Relaxed surfaces of DyH2I (R-3m)

Miller indices refer to the conventional cell with roughly a = 3.9 Å, c = 34.8 Å. A slab's termination, or an adsorbate's site, needn't be the most stable one. Unless it was free, the lattice is the bulk crystal's, which may come from another functional.

A (0001) slab (2 Dy, 4 H and 2 I atoms), relaxed in r2SCAN+rVV10:
8
Lattice="3.8325 0 0 -1.9162 3.319 0 0 0 22.8011" pbc="T T F"
I 0 0 7.675
Dy 1.916 1.106 9.829
H 0 2.213 9.979
H 0 0 10.762
H 1.916 1.106 12.039
H 0 2.213 12.822
Dy 0 0 12.972
I 1.916 1.106 15.126

A (0001) slab (4 Dy, 8 H and 4 I atoms), relaxed in r2SCAN+rVV10 with the first 10 atoms held:
16
Lattice="3.8325 0 0 -1.9162 3.319 0 0 0 33.7835" pbc="T T F"
H 0 0 10.757
H 1.916 1.106 12.044
H 0 2.213 12.823
Dy 0 0 12.971
I 1.916 1.106 15.131
I 0 2.213 18.652
Dy 0 0 20.812
H 1.916 1.106 20.96
H 0 2.213 21.739
H 0 0 23.026
I 0 0 7.675
Dy 1.916 1.106 9.829
H 0 2.213 9.979
H 1.916 1.106 23.804
Dy 0 2.213 23.955
I 0 0 26.109
